Relaxed structures: P42/mnm RuO2(110) on P63mc CdS(11-20)

5 cells of RuO2(110) on 2 of CdS(11-20), with [1-11] along [1-100]; the film is strained by +2.1% and −3.2% in the plane and +0.8% along its normal. The learned potential PET-MAD placed the film on the substrate, for up to three pairs of terminations. DFT then relaxed up to 6 Å on each side of the interface, with the rest of the substrate held and the rest of the film rigid, and the same atoms of each slab alone.

The interface (36 Cd, 80 O, 40 Ru and 36 S atoms), relaxed in r2SCAN+rVV10:
192
Lattice="0 7.1867 0 -13.5215 0 0 0 0 43.2" pbc="T T F"
S -12.779 2.268 6.543
S -6.018 2.268 6.543
S -9.399 4.918 6.547
S -2.638 4.918 6.547
Cd -10.474 2.802 7.161
Cd -3.713 2.802 7.161
Cd -7.093 4.382 7.161
Cd -0.332 4.382 7.161
Cd -6.769 1.165 8.664
Cd -0.008 1.165 8.664
Cd -10.15 6.02 8.668
Cd -3.39 6.02 8.668
S -9.335 1.238 8.764
S -2.574 1.238 8.764
S -12.716 5.948 8.764
S -5.955 5.948 8.764
S -12.713 2.373 10.786
S -5.952 2.373 10.786
S -9.332 4.813 10.787
S -2.571 4.813 10.787
Cd -10.165 2.417 10.857
Cd -3.404 2.417 10.857
Cd -6.784 4.767 10.857
Cd -0.023 4.767 10.857
Cd -13.519 1.198 12.883
S -9.299 1.198 12.883
Cd -6.758 1.198 12.883
S -2.538 1.198 12.883
S -12.679 5.989 12.883
Cd -10.138 5.989 12.883
S -5.918 5.989 12.883
Cd -3.378 5.989 12.883
S -12.679 2.396 14.958
Cd -10.138 2.396 14.958
S -5.918 2.396 14.958
Cd -3.378 2.396 14.958
Cd -13.519 4.791 14.958
S -9.299 4.791 14.958
Cd -6.758 4.791 14.958
S -2.538 4.791 14.958
Cd -13.519 1.198 17.032
S -9.299 1.198 17.032
Cd -6.758 1.198 17.032
S -2.538 1.198 17.032
S -12.679 5.989 17.032
Cd -10.138 5.989 17.032
S -5.918 5.989 17.032
Cd -3.378 5.989 17.032
Cd -3.432 2.57 18.97
Cd -10.178 2.3 19.118
S -5.958 2.367 19.14
S -9.38 4.694 19.138
Cd -13.461 4.794 19.124
Cd -6.844 4.751 19.058
S -2.487 4.923 19.092
S -12.718 2.365 19.156
Cd -3.455 6.396 20.92
S -9.237 0.832 20.966
Cd -0.218 1.076 21.118
S -5.938 5.901 21.123
S -2.668 1.615 21.167
S -12.626 5.989 21.222
Cd -6.729 1.12 21.271
Cd -10.1 5.675 21.415
Cd -3.651 3.274 22.93
Cd -10.068 1.897 23.017
Cd -0.339 4.675 23.015
S -12.737 2.44 23.093
Cd -6.827 4.657 23.144
S -2.537 5.641 23.081
S -5.954 2.239 23.375
S -9.338 4.212 23.375
O -13.246 1.757 24.515
O -10.468 0.511 24.601
O -5.087 4.904 24.699
O -7.706 6.406 24.718
O -2.413 3.286 24.763
O -8.355 1.784 25.724
O -0.132 4.442 25.688
O -11.095 2.933 25.797
Ru -9.048 0.005 25.878
O -5.602 0.242 25.88
O -1.797 0.907 25.943
Ru -11.818 1.169 25.896
Ru -6.414 2.081 25.877
Ru -1.004 2.668 25.914
Ru -9.229 3.622 25.881
O -7.257 3.9 25.902
Ru -6.397 5.669 25.936
O -12.579 6.598 25.879
Ru -3.706 0.573 26.035
O -4.492 2.406 25.999
Ru -3.714 4.182 25.955
Ru -11.675 4.808 25.968
O -9.848 5.469 26.042
O -2.937 5.934 25.984
Ru -1.005 6.269 25.959
O -13.174 1.949 27.144
O -10.445 0.615 27.159
O -2.309 3.441 27.153
O -5.083 4.893 27.197
O -7.729 6.449 27.158
O -6.464 1.983 27.818
O -9.161 3.405 27.833
O -1.007 6.266 27.842
O -3.73 0.549 27.894
O -11.854 4.816 27.864
O -12.407 0.137 29.073
Ru -10.492 0.536 29.086
O -8.578 0.936 29.1
Ru -5.099 1.27 29.087
O -1.587 1.579 29.078
Ru -13.192 1.962 29.076
O -11.277 2.363 29.105
Ru -7.793 2.699 29.063
O -4.295 3.026 29.077
Ru -2.371 3.404 29.082
O -0.45 3.785 29.087
Ru -10.488 4.12 29.089
O -7.012 4.471 29.067
Ru -5.085 4.85 29.098
O -3.164 5.231 29.093
Ru -13.199 5.56 29.082
O -9.706 5.897 29.067
Ru -7.788 6.3 29.078
O -5.868 6.683 29.11
Ru -2.377 6.995 29.095
O -3.731 0.541 30.334
O -6.436 1.978 30.334
O -9.14 3.415 30.334
O -11.844 4.853 30.334
O -1.027 6.29 30.334
O -10.492 0.54 31.021
O -13.197 1.978 31.021
O -2.379 3.415 31.021
O -5.084 4.852 31.021
O -7.788 6.29 31.021
O -5.643 0.16 32.269
Ru -3.73 0.542 32.288
O -1.818 0.923 32.271
Ru -11.844 1.26 32.252
O -8.347 1.597 32.269
Ru -6.435 1.979 32.288
O -4.523 2.36 32.271
Ru -1.026 2.698 32.252
O -11.052 3.035 32.269
Ru -9.139 3.416 32.288
O -7.227 3.797 32.271
Ru -3.731 4.135 32.252
O -0.234 4.472 32.269
Ru -11.843 4.854 32.288
O -9.931 5.235 32.271
Ru -6.435 5.572 32.252
O -2.939 5.909 32.269
Ru -1.026 6.291 32.288
O -12.636 6.672 32.271
Ru -9.139 7.01 32.252
O -10.492 0.544 33.484
O -13.196 1.981 33.484
O -2.379 3.418 33.484
O -5.083 4.856 33.484
O -7.788 6.293 33.484
O -3.728 0.543 34.231
O -6.433 1.98 34.231
O -9.137 3.418 34.231
O -11.841 4.855 34.231
O -1.024 6.292 34.231
Ru -10.488 0.542 35.35
Ru -13.192 1.979 35.35
Ru -2.375 3.416 35.35
Ru -5.079 4.854 35.35
Ru -7.784 6.291 35.35
O -12.393 0.177 35.503
O -8.583 0.906 35.506
Ru -5.085 1.264 35.536
O -1.576 1.615 35.503
O -11.288 2.344 35.506
Ru -7.789 2.701 35.536
O -4.28 3.052 35.503
O -0.47 3.781 35.506
Ru -10.493 4.138 35.536
O -6.984 4.489 35.503
O -3.175 5.219 35.506
Ru -13.197 5.576 35.536
O -9.688 5.927 35.503
O -5.879 6.656 35.506
Ru -2.38 7.013 35.536
O -3.731 0.551 36.648
O -6.436 1.988 36.648
O -9.14 3.425 36.648
O -11.844 4.863 36.648
O -1.027 6.3 36.648

The strained slab of P42/mnm RuO2(110) alone (80 O and 40 Ru atoms), relaxed in r2SCAN+rVV10:
120
Lattice="0 7.1867 0 -13.5215 0 0 0 0 25.6" pbc="T T F"
O -10.506 0.554 6.833
O -13.21 1.992 6.833
O -2.393 3.429 6.833
O -5.097 4.866 6.833
O -7.801 6.304 6.833
Ru -11.857 1.274 7.931
Ru -1.04 2.711 7.931
Ru -3.744 4.149 7.931
Ru -6.448 5.586 7.931
Ru -9.153 7.024 7.931
O -5.65 0.188 7.992
O -1.838 0.922 7.993
O -8.354 1.625 7.992
O -4.542 2.36 7.993
O -11.059 3.062 7.992
O -7.246 3.797 7.993
O -0.241 4.5 7.992
O -9.951 5.234 7.993
O -2.946 5.937 7.992
O -12.655 6.672 7.993
Ru -3.744 0.555 8.148
Ru -6.448 1.992 8.148
Ru -9.152 3.43 8.148
Ru -11.857 4.867 8.148
Ru -1.04 6.304 8.148
O -10.505 0.554 9.261
O -13.21 1.992 9.261
O -2.392 3.429 9.261
O -5.097 4.866 9.261
O -7.801 6.304 9.261
O -3.744 0.554 10.002
O -6.449 1.991 10.002
O -9.153 3.428 10.002
O -11.857 4.866 10.002
O -1.04 6.303 10.002
O -12.422 0.168 11.2
Ru -10.506 0.553 11.179
O -8.589 0.939 11.201
Ru -5.097 1.272 11.234
O -1.605 1.605 11.2
Ru -13.21 1.991 11.179
O -11.294 2.376 11.201
Ru -7.801 2.709 11.234
O -4.309 3.042 11.2
Ru -2.393 3.428 11.179
O -0.476 3.814 11.201
Ru -10.505 4.146 11.234
O -7.013 4.48 11.2
Ru -5.097 4.865 11.18
O -3.181 5.251 11.201
Ru -13.21 5.584 11.234
O -9.718 5.917 11.2
Ru -7.801 6.303 11.179
O -5.885 6.688 11.201
Ru -2.392 7.021 11.234
O -3.744 0.553 12.458
O -6.449 1.99 12.458
O -9.153 3.428 12.458
O -11.857 4.865 12.458
O -1.04 6.302 12.458
O -10.506 0.553 13.145
O -13.21 1.99 13.145
O -2.393 3.427 13.145
O -5.097 4.865 13.145
O -7.801 6.302 13.145
O -5.656 0.172 14.394
Ru -3.743 0.554 14.412
O -1.832 0.935 14.395
Ru -11.857 1.273 14.377
O -8.36 1.61 14.394
Ru -6.448 1.991 14.412
O -4.536 2.372 14.395
Ru -1.04 2.71 14.377
O -11.065 3.047 14.394
Ru -9.152 3.429 14.412
O -7.24 3.81 14.395
Ru -3.744 4.147 14.377
O -0.248 4.484 14.394
Ru -11.856 4.866 14.412
O -9.945 5.247 14.395
Ru -6.448 5.585 14.377
O -2.952 5.922 14.394
Ru -1.039 6.303 14.412
O -12.649 6.684 14.395
Ru -9.152 7.022 14.377
O -10.505 0.556 15.608
O -13.21 1.993 15.608
O -2.392 3.431 15.608
O -5.097 4.868 15.608
O -7.801 6.305 15.608
O -3.741 0.555 16.355
O -6.446 1.993 16.355
O -9.15 3.43 16.355
O -11.854 4.867 16.355
O -1.037 6.305 16.355
Ru -10.501 0.554 17.475
Ru -13.206 1.991 17.475
Ru -2.388 3.429 17.475
Ru -5.093 4.866 17.475
Ru -7.797 6.303 17.475
O -12.406 0.19 17.627
O -8.596 0.919 17.63
O -1.589 1.627 17.627
O -11.301 2.356 17.63
O -4.293 3.064 17.627
O -0.484 3.793 17.63
O -6.997 4.502 17.627
O -3.188 5.231 17.63
O -9.702 5.939 17.627
O -5.892 6.668 17.63
Ru -5.098 1.276 17.66
Ru -7.802 2.713 17.66
Ru -10.506 4.151 17.66
Ru -13.211 5.588 17.66
Ru -2.394 7.025 17.66
O -3.745 0.563 18.772
O -6.449 2.001 18.772
O -9.153 3.438 18.772
O -11.858 4.875 18.772
O -1.04 6.312 18.772
